Relaxed structures from a DFT study of these cases, among others:
- the (101) surface of Ni2Si (Pnma)
- the (111) surface of Ni2Si (Pnma)
- the (100) surface of Ni2Si (Pnma)
- the (110) surface of Ni2Si (Pnma)
- the (001) surface of Ni2Si (Pnma)
- the (012) surface of Ni2Si (Pnma)
- the (011) surface of Ni2Si (Pnma)
- the (102) surface of Ni2Si (Pnma)

They can include metastable forms and reference structures, such as a clean host or a free molecule. Learned potentials proposed many of the starting structures, and made any amorphous part.

A slab (42 Ni and 22 Si atoms), relaxed in rev-vdW-DF2 with the first 14 atoms held:
64
Lattice="6.2416 0 0 -2.2111 7.6469 0 0 0 28" pbc="T T F"
Ni -0.07 1.42 11.729
Ni -0.851 5.94 11.695
Si 4.076 2.897 11.928
Si 3.26 6.805 12.125
Ni 3.894 0.738 12.697
Ni 1.945 2.606 12.848
Ni -0.332 3.775 13.03
Ni 3.442 4.751 13.143
Ni 1.164 5.92 13.325
Ni 1.426 0.141 13.476
Si -0.15 1.721 14.048
Si -0.967 5.628 14.245
Ni 3.179 7.106 14.443
Ni 3.961 2.586 14.478
Si 5.612 2.161 6.122
Ni 1.99 6.854 6.337
Ni 3.631 3.583 6.354
Si 2.255 0.408 6.514
Si 1.593 4.629 6.611
Ni -0.253 5.935 7.158
Ni 0.069 0.276 7.288
Ni 1.511 2.414 7.372
Ni 3.999 1.437 7.564
Ni -0.706 3.607 7.932
Ni 3.598 5.503 7.926
Si 3.317 3.325 8.649
Si 2.034 7.036 8.564
Ni 2.071 0.259 8.995
Ni 1.316 4.758 8.969
Si 0.046 1.741 9.117
Si -0.823 5.632 9.347
Ni 3.866 7.235 9.952
Ni 4.142 1.466 10.094
Ni 1.862 2.598 10.265
Ni -0.564 3.592 10.44
Ni 3.382 4.732 10.551
Ni 1.429 6.631 10.738
Si 2.063 0.562 11.305
Si 1.257 4.463 11.5
Si 1.853 4.063 14.673
Si 3.258 0.317 14.867
Ni 1.681 1.895 15.435
Ni -0.273 3.794 15.622
Ni 3.674 4.934 15.733
Ni 1.248 5.928 15.908
Ni -1.032 7.06 16.079
Ni 5.486 1.29 16.222
Si 3.933 2.894 16.826
Si 3.064 6.784 17.056
Ni 3.25 0.62 17.178
Ni 1.794 3.768 17.204
Si -0.207 5.201 17.524
Si 1.076 1.49 17.61
Ni -0.488 3.023 18.247
Ni 3.817 4.918 18.241
Ni -0.889 7.088 18.609
Ni 1.6 6.111 18.8
Ni 5.252 0.602 18.885
Ni 3.363 2.59 19.015
Si 1.517 3.896 19.562
Si 3.067 0.47 19.659
Ni 1.12 1.671 19.837
Ni -0.52 4.943 19.819
Si 3.74 6.364 20.051

A slab (42 Ni and 20 Si atoms), relaxed in rev-vdW-DF2 with the first 14 atoms held:
62
Lattice="6.2416 0 0 -2.2111 7.6469 0 0 0 27" pbc="T T F"
Ni -0.07 1.42 11.531
Ni -0.851 5.94 11.497
Si 4.076 2.897 11.729
Si 3.26 6.805 11.927
Ni 3.894 0.738 12.499
Ni 1.945 2.606 12.65
Ni -0.332 3.775 12.832
Ni 3.442 4.751 12.944
Ni 1.164 5.92 13.127
Ni 1.426 0.141 13.278
Si -0.15 1.721 13.85
Si -0.967 5.628 14.047
Ni 3.179 7.106 14.245
Ni 3.961 2.586 14.28
Ni 1.956 6.735 6.224
Ni 3.408 3.725 6.265
Si 2.322 0.478 6.363
Si 1.301 4.521 6.438
Ni -0.37 5.994 6.934
Ni 0.116 0.205 7.164
Ni 4.146 1.498 7.317
Ni 1.601 2.405 7.365
Ni -0.65 3.619 7.601
Ni 3.584 5.508 7.829
Si 2.076 7.107 8.396
Si 3.411 3.302 8.52
Ni 2.121 0.229 8.809
Si -0.03 1.74 8.828
Ni 1.324 4.798 8.806
Si -0.815 5.615 9.134
Ni 3.904 7.248 9.784
Ni 4.128 1.451 9.916
Ni 1.816 2.583 10.033
Ni -0.599 3.57 10.189
Ni 3.375 4.742 10.377
Ni 1.435 6.627 10.557
Si 2.059 0.567 11.108
Si 1.231 4.447 11.285
Si 1.877 4.079 14.491
Si 3.261 0.312 14.668
Ni 1.674 1.899 15.22
Ni -0.266 3.784 15.399
Ni 3.707 4.956 15.587
Ni 1.292 5.943 15.743
Ni -1.02 7.076 15.86
Ni 5.446 1.278 15.992
Si 3.923 2.911 16.643
Si 3.138 6.786 16.948
Ni 3.198 0.65 16.967
Ni 1.784 3.729 16.97
Si -0.303 5.224 17.256
Si 1.032 1.419 17.381
Ni -0.476 3.018 17.948
Ni 3.758 4.906 18.176
Ni 1.506 6.121 18.411
Ni -1.038 7.028 18.459
Ni 5.202 0.674 18.613
Ni 3.477 2.531 18.842
Si 1.806 4.005 19.338
Si 2.997 0.401 19.413
Ni -0.301 4.801 19.511
Ni 1.151 1.791 19.553

A slab (40 Ni and 18 Si atoms), relaxed in rev-vdW-DF2 with the first 14 atoms held:
58
Lattice="5.0157 0 0 0 10.2355 0 0 0 26" pbc="T T F"
Si 3.582 3.397 10.727
Si 1.434 5.853 10.836
Ni 4.168 5.593 11.11
Ni 0.202 8.083 11.183
Ni 2.71 7.633 11.658
Ni 1.66 10.123 11.73
Si 3.942 9.864 12.005
Si 1.074 2.083 12.114
Ni 3.355 1.824 12.388
Ni 2.306 4.314 12.46
Ni 4.814 3.864 12.935
Ni 0.848 6.354 13.008
Si 3.582 6.094 13.282
Si 1.434 8.549 13.391
Ni 4.306 0.472 6.187
Ni 0.258 2.762 6.336
Ni 2.766 2.451 6.545
Ni 1.671 4.844 6.67
Si 3.932 4.5 6.782
Si 1.079 7.033 6.989
Ni 3.427 6.714 7.23
Ni 2.318 9.082 7.437
Ni 4.808 8.774 7.775
Ni 0.91 0.951 7.898
Si 3.44 0.756 8.117
Si 1.464 3.177 8.272
Ni 4.174 2.923 8.611
Ni 0.206 5.39 8.623
Ni 2.735 4.971 9.111
Ni 1.694 7.411 9.21
Si 3.981 7.186 9.397
Si 1.086 9.609 9.529
Ni 3.377 9.376 9.832
Ni 2.302 1.615 9.941
Ni 4.812 1.159 10.369
Ni 0.857 3.662 10.446
Ni 0.204 0.552 13.749
Ni 4.159 8.285 13.673
Ni 2.714 0.096 14.177
Ni 1.639 2.571 14.286
Si 3.929 2.338 14.589
Si 1.035 4.761 14.722
Ni 3.321 4.536 14.909
Ni 2.281 6.976 15.007
Ni 4.81 6.557 15.496
Ni 0.842 9.024 15.507
Si 3.552 8.77 15.846
Si 1.576 0.955 16.001
Ni 4.106 0.76 16.22
Ni 0.208 3.173 16.343
Ni 2.698 2.865 16.681
Ni 1.589 5.233 16.888
Si 3.936 4.914 17.129
Si 1.083 7.447 17.336
Ni 3.345 7.103 17.448
Ni 2.25 9.495 17.573
Ni 4.758 9.185 17.782
Ni 0.71 1.24 17.93

A slab (40 Ni and 20 Si atoms), relaxed in rev-vdW-DF2 with the first 12 atoms held:
60
Lattice="5.0157 0 0 0 10.2355 0 0 0 26" pbc="T T F"
Ni 4.814 1.167 11.11
Ni 0.848 3.657 11.183
Si 3.582 3.397 11.457
Si 1.434 5.853 11.566
Ni 4.168 5.593 11.84
Ni 0.202 8.083 11.913
Ni 2.71 7.633 12.388
Ni 1.66 10.123 12.46
Si 3.942 9.864 12.734
Si 1.074 2.083 12.844
Ni 3.355 1.824 13.118
Ni 2.306 4.314 13.19
Ni 4.762 6.258 6.137
Ni 0.86 8.695 6.191
Si 3.615 8.274 6.349
Si 1.489 0.619 6.46
Ni 4.132 0.287 6.74
Ni 0.287 2.639 6.973
Ni 2.787 2.353 7.277
Ni 1.684 4.757 7.335
Si 3.984 4.463 7.385
Si 1.142 6.977 7.68
Ni 3.332 6.65 8.036
Ni 2.324 9.174 8.107
Ni 4.803 8.697 8.599
Ni 0.826 0.941 8.691
Si 3.56 0.745 8.881
Si 1.443 3.178 8.98
Ni 4.175 2.954 9.293
Ni 0.199 5.379 9.335
Ni 2.713 4.951 9.845
Ni 1.662 7.414 9.901
Si 3.949 7.165 10.173
Si 1.088 9.609 10.302
Ni 2.309 1.63 10.642
Ni 3.354 9.376 10.567
Ni 4.817 3.851 13.658
Ni 0.846 6.34 13.734
Si 3.596 6.108 13.998
Si 1.441 8.551 14.128
Ni 4.17 8.302 14.4
Ni 0.205 0.53 14.455
Ni 2.707 0.102 14.965
Ni 1.667 2.526 15.008
Si 3.951 2.303 15.32
Si 1.053 4.735 15.42
Ni 3.334 4.54 15.609
Ni 2.296 7.019 15.702
Ni 4.832 6.542 16.192
Ni 0.825 9.066 16.265
Si 3.65 8.739 16.621
Si 1.477 1.017 16.915
Ni 4.192 0.724 16.965
Ni 0.279 3.127 17.024
Ni 2.795 2.842 17.327
Ni 1.624 5.194 17.56
Si 3.997 4.862 17.84
Si 1.105 7.442 17.952
Ni 3.368 7.021 18.109
Ni 2.254 9.458 18.164

A slab (40 Ni and 22 Si atoms), relaxed in rev-vdW-DF2 with the first 14 atoms held:
62
Lattice="5.0157 0 0 0 10.2355 0 0 0 26" pbc="T T F"
Si 3.942 7.167 11.11
Si 1.074 9.622 11.22
Ni 3.355 9.362 11.494
Ni 2.306 1.617 11.566
Ni 4.814 1.167 12.041
Ni 0.848 3.657 12.114
Si 3.582 3.397 12.388
Si 1.434 5.853 12.497
Ni 4.168 5.593 12.771
Ni 0.202 8.083 12.844
Ni 2.71 7.633 13.319
Ni 1.66 10.123 13.391
Si 3.942 9.864 13.666
Si 1.074 2.083 13.775
Si 3.44 1.88 6.104
Si 1.012 4.355 6.203
Ni 3.374 4.1 6.406
Ni 2.219 6.41 6.657
Ni 4.732 6.164 6.918
Ni 0.802 8.537 7.012
Si 3.509 8.228 7.105
Si 1.411 0.489 7.324
Ni 4.11 0.206 7.507
Ni 0.183 2.665 7.648
Ni 2.69 2.215 8.282
Ni 1.718 4.689 8.378
Si 4.019 4.496 8.534
Si 1.053 6.936 8.637
Ni 3.359 6.694 8.972
Ni 2.304 9.162 8.961
Ni 0.825 0.952 9.548
Ni 4.794 8.75 9.477
Si 3.588 0.674 9.791
Si 1.402 3.139 9.973
Ni 4.158 2.896 10.221
Ni 0.21 5.387 10.308
Ni 2.726 4.941 10.785
Ni 1.651 7.437 10.815
Ni 3.365 1.814 14.07
Ni 2.29 4.309 14.101
Ni 4.805 3.863 14.578
Ni 0.858 6.354 14.664
Si 3.614 6.112 14.912
Si 1.428 8.576 15.094
Ni 4.191 8.298 15.337
Ni 0.222 0.5 15.408
Ni 2.712 0.089 15.924
Ni 1.657 2.556 15.913
Si 3.963 2.314 16.248
Si 0.996 4.754 16.351
Ni 3.298 4.562 16.507
Ni 2.326 7.035 16.603
Ni 4.833 6.585 17.237
Ni 0.906 9.045 17.378
Si 3.605 8.762 17.561
Si 1.507 1.023 17.78
Ni 4.214 0.713 17.874
Ni 0.283 3.087 17.966
Ni 2.797 2.84 18.228
Ni 1.641 5.15 18.479
Si 4.004 4.895 18.682
Si 1.576 7.37 18.781
